Relaxed structures: In0.375Ga0.625As0.8125Sb0.1875/Al0.625Ga0.375As0.4375Sb0.5625 on InP(001)

Each layer is strained to the substrate's lattice, and an alloy is one quasirandom cell.

A superlattice of the two layers (Al17As30Ga22In9Sb18), relaxed in r2SCAN:
96
Lattice="8.3226 0 0 0 8.3226 0 0 0 35.643" pbc="T T T"
Ga 0.016 4.098 0.718
Ga 4.141 4.201 0.673
Ga 4.133 8.304 0.707
In 0.022 0.069 0.794
As 2.087 4.067 2.065
As 6.233 4.078 2.055
As 2.206 0.107 2.232
As 6.117 0.112 2.182
Ga 6.178 2.136 3.61
Ga 2.144 2.153 3.617
In 2.046 6.189 3.576
In 6.283 6.221 3.579
As 0.009 2.115 4.902
As 4.151 2.223 5.11
As 0.011 6.228 5.16
Sb 4.157 6.135 5.302
In 0.079 0.088 6.568
In 4.063 0.152 6.717
In 0.002 4.086 6.656
Ga 4.158 4.04 6.8
As 2.145 4.098 8.217
As 6.177 4.085 8.213
As 2.025 0.035 8.333
Sb 6.281 0.02 8.321
Ga 2.03 6.189 9.6
Ga 2.091 2.108 9.69
Ga 6.299 6.084 9.657
Ga 6.225 2.186 9.755
As 0.008 2.204 11.008
As 4.152 2.102 11.123
As 0.012 6.092 11.05
Sb 4.157 6.222 11.179
In 8.307 0.031 12.448
Ga 0.017 4.093 12.528
Ga 4.176 0.133 12.606
Ga 4.151 4.032 12.636
As 2.048 4.025 13.939
As 2.129 0.135 13.963
As 6.196 0.127 14.019
As 6.28 4.032 13.951
In 2.038 6.234 15.329
In 6.315 6.224 15.408
Ga 2.055 2.087 15.459
Ga 6.269 2.097 15.509
As 0.036 2.082 16.921
As 4.126 2.103 16.865
As 0.054 6.239 17.012
Sb 4.138 6.22 17.06
Al 0.109 0.006 18.319
Al 0.099 4.154 18.338
Ga 4.069 0.144 18.369
Al 4.064 4.002 18.436
As 2.078 0.021 19.823
Sb 6.245 0.021 19.819
As 2.064 4.142 19.852
Sb 6.26 4.14 19.891
Al 2.059 2.073 21.213
Al 2.158 6.253 21.231
Al 6.278 2.045 21.447
Al 6.121 6.277 21.437
Sb 0.038 6.274 22.845
As 4.083 6.271 22.813
Sb 0.08 2.043 22.939
Sb 4.102 2.064 22.876
Ga 4.128 4.283 24.283
Al 0.006 4.181 24.422
Ga 4.055 8.214 24.371
Ga 0.116 8.295 24.516
Sb 2.122 4.196 25.933
Sb 6.182 4.208 25.931
As 2.129 8.272 25.923
Sb 6.207 8.283 25.919
Ga 2.183 1.975 27.328
Al 2.1 6.345 27.447
Ga 6.118 2.074 27.457
Al 6.238 6.257 27.588
Sb 0.042 2.069 28.877
As 4.096 2.054 28.875
As 0.065 6.271 28.868
As 4.112 6.278 28.868
Al 4.039 4.182 30.195
Al 0.141 4.297 30.335
Ga 4.086 8.315 30.281
Al 0.12 8.204 30.375
Sb 6.195 4.239 31.716
As 2.149 4.228 31.77
As 2.134 8.275 31.803
Sb 6.219 8.262 31.803
Al 2.122 2.1 33.062
Al 6.22 2.116 33.227
Al 2.213 6.24 33.275
Al 6.083 6.222 33.455
Sb 0.052 2.151 34.658
Sb 4.124 2.084 34.769
Sb 0.029 6.177 34.797
As 4.104 6.256 34.914
